Relaxed structures: MgZr2N3I

In MgZr2N3I, every I atom was replaced by Cl or Br. Each began in the structure of MgZr2N3I, and the atoms and the lattice relaxed within its symmetry.

MgZr2N3I (P4/mmm), relaxed in optB86b-vdW (VASP):
{"group": "P4/mmm", "cell": {"a": 3.188, "c": 10.588}, "sites": [["I", "1a", 0, 0, 0], ["Mg", "1d", 0.5, 0.5, 0.5], ["N", "1b", 0, 0, 0.5], ["N", "2h", 0.5, 0.5, 0.2927], ["Zr", "2g", 0, 0, 0.2992]]}

MgZr2N3I (P4/mmm), relaxed in r2SCAN (our DFT code):
{"group": "P4/mmm", "cell": {"a": 3.197, "c": 10.623}, "sites": [["I", "1a", 0, 0, 0], ["Mg", "1d", 0.5, 0.5, 0.5], ["N", "1b", 0, 0, 0.5], ["N", "2h", 0.5, 0.5, 0.2952], ["Zr", "2g", 0, 0, 0.3004]]}

MgZr2N3I (P4/mmm), relaxed in BLYP (SIESTA):
{"group": "P4/mmm", "cell": {"a": 3.245, "c": 11.056}, "sites": [["I", "1a", 0, 0, 0], ["Mg", "1d", 0.5, 0.5, 0.5], ["N", "1b", 0, 0, 0.5], ["N", "2h", 0.5, 0.5, 0.2991], ["Zr", "2g", 0, 0, 0.3057]]}

MgZr2N3Cl (P4/mmm), relaxed in optB86b-vdW (VASP):
{"group": "P4/mmm", "cell": {"a": 3.18, "c": 9.499}, "sites": [["Cl", "1a", 0, 0, 0], ["Mg", "1d", 0.5, 0.5, 0.5], ["N", "1b", 0, 0, 0.5], ["N", "2h", 0.5, 0.5, 0.2734], ["Zr", "2g", 0, 0, 0.2719]]}

MgZr2N3Cl (P4/mmm), relaxed in r2SCAN (our DFT code):
{"group": "P4/mmm", "cell": {"a": 3.186, "c": 9.504}, "sites": [["Cl", "1a", 0, 0, 0], ["Mg", "1d", 0.5, 0.5, 0.5], ["N", "1b", 0, 0, 0.5], ["N", "2h", 0.5, 0.5, 0.2748], ["Zr", "2g", 0, 0, 0.2727]]}

MgZr2N3Cl (P4/mmm), relaxed in BLYP (SIESTA):
{"group": "P4/mmm", "cell": {"a": 3.235, "c": 9.67}, "sites": [["Cl", "1a", 0, 0, 0], ["Mg", "1d", 0.5, 0.5, 0.5], ["N", "1b", 0, 0, 0.5], ["N", "2h", 0.5, 0.5, 0.2748], ["Zr", "2g", 0, 0, 0.2729]]}

MgZr2N3Br (P4/mmm), relaxed in optB86b-vdW (VASP):
{"group": "P4/mmm", "cell": {"a": 3.182, "c": 9.903}, "sites": [["Br", "1a", 0, 0, 0], ["Mg", "1d", 0.5, 0.5, 0.5], ["N", "1b", 0, 0, 0.5], ["N", "2h", 0.5, 0.5, 0.2817], ["Zr", "2g", 0, 0, 0.2828]]}

MgZr2N3Br (P4/mmm), relaxed in r2SCAN (our DFT code):
{"group": "P4/mmm", "cell": {"a": 3.19, "c": 9.893}, "sites": [["Br", "1a", 0, 0, 0], ["Mg", "1d", 0.5, 0.5, 0.5], ["N", "1b", 0, 0, 0.5], ["N", "2h", 0.5, 0.5, 0.2831], ["Zr", "2g", 0, 0, 0.2831]]}

MgZr2N3Br (P4/mmm), relaxed in BLYP (SIESTA):
{"group": "P4/mmm", "cell": {"a": 3.237, "c": 10.154}, "sites": [["Br", "1a", 0, 0, 0], ["Mg", "1d", 0.5, 0.5, 0.5], ["N", "1b", 0, 0, 0.5], ["N", "2h", 0.5, 0.5, 0.2844], ["Zr", "2g", 0, 0, 0.2856]]}

MgZr2N3Br (P4/mmm), held on the lattice of MgZr2N3I, relaxed in PBEsol (our DFT code):
{"group": "P4/mmm", "cell": {"a": 3.168, "c": 10.582}, "sites": [["Br", "1a", 0, 0, 0], ["Mg", "1d", 0.5, 0.5, 0.5], ["N", "1b", 0, 0, 0.5], ["N", "2h", 0.5, 0.5, 0.2922], ["Zr", "2g", 0, 0, 0.2956]]}

MgZr2N3Br (P4/mmm), held on the lattice of MgZr2N3I, relaxed in optB86b-vdW (VASP):
{"group": "P4/mmm", "cell": {"a": 3.188, "c": 10.588}, "sites": [["Br", "1a", 0, 0, 0], ["Mg", "1d", 0.5, 0.5, 0.5], ["N", "1b", 0, 0, 0.5], ["N", "2h", 0.5, 0.5, 0.2918], ["Zr", "2g", 0, 0, 0.2943]]}

MgZr2N3Br (P4/mmm), held on the lattice of MgZr2N3I, relaxed in r2SCAN (our DFT code):
{"group": "P4/mmm", "cell": {"a": 3.197, "c": 10.625}, "sites": [["Br", "1a", 0, 0, 0], ["Mg", "1d", 0.5, 0.5, 0.5], ["N", "1b", 0, 0, 0.5], ["N", "2h", 0.5, 0.5, 0.2941], ["Zr", "2g", 0, 0, 0.2954]]}

MgZr2N3Br (P4/mmm), held on the lattice of MgZr2N3I, relaxed in BLYP (SIESTA):
{"group": "P4/mmm", "cell": {"a": 3.245, "c": 11.055}, "sites": [["Br", "1a", 0, 0, 0], ["Mg", "1d", 0.5, 0.5, 0.5], ["N", "1b", 0, 0, 0.5], ["N", "2h", 0.5, 0.5, 0.2986], ["Zr", "2g", 0, 0, 0.3023]]}
